Relaxed surfaces of GeMgCs2Te4 (I-42m)

Miller indices refer to the conventional cell with roughly a = 9.1 Å, c = 7.2 Å. A slab's termination, or an adsorbate's site, needn't be the most stable one. Unless it was free, the lattice is the bulk crystal's, which may come from another functional.

A (100) slab (6 Cs, 3 Ge, 3 Mg and 12 Te atoms), relaxed in r2SCAN+rVV10:
24
Lattice="7.1806 0 0 0 8.8694 0 0 0 28.0941" pbc="T T F"
Te 1.621 1.365 7.999
Te 5.56 7.504 7.999
Cs 3.59 4.435 9.362
Ge 0 0 9.49
Mg 3.59 0 9.454
Cs 0 4.435 9.528
Te 5.53 1.432 10.947
Te 1.651 7.437 10.947
Te 1.957 3.039 12.563
Te 5.223 5.831 12.563
Cs 0 0 14.047
Cs 3.59 0 14.047
Mg 0 4.435 14.047
Ge 3.59 4.435 14.047
Te 5.223 3.039 15.531
Te 1.957 5.831 15.531
Te 1.651 1.432 17.147
Te 5.53 7.437 17.147
Ge 0 0 18.604
Mg 3.59 0 18.64
Cs 0 4.435 18.566
Cs 3.59 4.435 18.732
Te 5.56 1.365 20.095
Te 1.621 7.504 20.095

A (201) slab (12 Cs, 6 Ge, 6 Mg and 24 Te atoms), relaxed in r2SCAN+rVV10 with the first 16 atoms held:
48
Lattice="8.8694 0 0 0 16.8792 0 0 0 26.5094" pbc="T T F"
Te 1.422 14.736 11.963
Te 3.012 6.033 12.126
Ge 0 0 12.311
Cs 4.435 0 12.311
Cs 0 8.44 12.311
Mg 4.435 8.44 12.311
Te 3.012 10.846 12.497
Te 1.422 2.143 12.66
Te 5.857 3.242 13.85
Te 7.447 11.418 14.012
Cs 0 5.385 14.198
Ge 4.435 5.385 14.198
Mg 0 13.825 14.198
Cs 4.435 13.825 14.198
Te 7.447 16.231 14.383
Te 5.857 7.528 14.546
Cs 0.222 15.143 7.902
Te 1.482 3.812 8.034
Cs 4.562 6.547 7.983
Te 3.133 12.056 8.221
Te 3.349 0.153 8.374
Te 1.255 8.199 8.568
Ge 0.481 5.913 8.964
Mg 3.979 14.581 9.032
Te 5.865 9.32 10.047
Te 7.403 0.537 10.228
Cs 4.47 3.065 10.233
Cs 0.041 11.576 10.241
Mg 0.074 2.833 10.313
Ge 4.443 11.461 10.392
Te 7.467 5.331 10.542
Te 5.909 13.603 10.758
Te 1.474 8.661 15.751
Te 3.033 0.054 15.967
Ge 0.008 10.803 16.118
Mg 4.508 2.552 16.196
Cs 0.035 2.32 16.276
Te 2.968 4.848 16.282
Cs 4.476 10.688 16.268
Te 1.43 12.944 16.463
Mg 8.414 7.683 17.478
Ge 4.915 16.351 17.545
Te 5.689 14.065 17.941
Te 7.784 5.232 18.135
Te 7.568 10.208 18.289
Te 5.916 1.573 18.475
Cs 0.128 15.718 18.526
Cs 4.657 7.121 18.607

A (301) slab (16 Cs, 8 Ge, 8 Mg and 32 Te atoms), relaxed in r2SCAN+rVV10 with the first 24 atoms held:
64
Lattice="8.8694 0 0 0 23.2961 0 0 0 27.3152" pbc="T T F"
Te 5.857 0.656 11.718
Te 1.422 12.304 11.718
Mg 0 9.96 12.291
Cs 4.435 9.96 12.291
Cs 0 21.608 12.291
Mg 4.435 21.608 12.291
Te 1.422 7.615 12.864
Te 5.857 19.263 12.864
Te 3.012 3.69 12.967
Te 7.447 15.338 12.967
Cs 0 1.631 13.658
Ge 4.435 1.631 13.658
Ge 0 13.28 13.658
Cs 4.435 13.28 13.658
Te 7.447 11.221 14.348
Te 3.012 22.869 14.348
Te 5.857 7.296 14.452
Te 1.422 18.944 14.452
Cs 0 4.951 15.025
Mg 4.435 4.951 15.025
Mg 0 16.599 15.025
Cs 4.435 16.599 15.025
Te 5.857 2.607 15.597
Te 1.422 14.255 15.597
Cs 4.572 20.524 7.028
Cs 0.315 11.656 8.181
Te 7.727 21.536 8.624
Te 3.981 11.279 8.846
Te 5.731 17.443 8.835
Ge 7.979 0.734 8.916
Te 1.523 5.75 8.879
Cs 4.799 2.897 9.027
Te 1.531 0.966 9.97
Te 7.541 8.766 10.1
Te 6.061 12.563 10.141
Te 2.94 20.389 10.259
Mg 5.351 15.182 10.365
Mg 1.116 3.599 10.568
Cs 0.008 18.082 10.645
Cs 4.524 6.64 10.804
Ge 0.063 6.715 10.821
Ge 4.389 18.341 10.912
Te 7.532 4.584 11.501
Te 3.059 16.182 11.566
Te 7.493 22.025 15.75
Te 3.097 10.327 15.815
Ge 8.824 19.867 16.404
Ge 4.498 8.196 16.494
Cs 0.09 8.271 16.511
Mg 5.551 11.312 16.748
Cs 4.443 20.125 16.67
Mg 0.916 23.025 16.95
Te 7.374 17.818 17.057
Te 1.626 2.348 17.174
Te 3.106 6.145 17.215
Te 5.966 13.945 17.345
Cs 0.364 12.014 18.288
Te 5.957 9.162 18.437
Ge 3.544 14.177 18.399
Te 8.416 3.632 18.469
Te 1.297 20.764 18.48
Te 3.292 16.671 18.691
Cs 4.75 3.255 19.134
Cs 0.137 17.683 20.287

A (110) slab (6 Cs, 3 Ge, 3 Mg and 12 Te atoms), relaxed in r2SCAN+rVV10 with the first 10 atoms held:
24
Lattice="7.1806 0 0 3.5903 6.2716 0 0 0 35.1948" pbc="T T F"
Cs 3.59 3.136 14.462
Cs 7.181 3.136 14.462
Te 1.95 0 15.586
Mg 0 0 17.597
Ge 3.59 0 17.597
Te 5.231 2.012 17.597
Te 8.821 4.26 17.597
Te 1.95 0 19.609
Cs 3.59 3.136 20.733
Cs 7.181 3.136 20.733
Cs 6.982 3.234 8.149
Te 9.153 6.186 9.137
Te 1.607 2.029 11.143
Mg 3.583 0.029 11.172
Te 5.221 4.241 11.228
Ge 3.587 6.254 11.198
Te 5.517 0.003 13.214
Te 5.517 0.003 21.981
Mg 3.583 0.029 24.022
Te 5.221 4.241 23.966
Ge 3.587 6.254 23.997
Te 1.607 2.029 24.052
Te 9.153 6.186 26.057
Cs 6.982 3.234 27.045
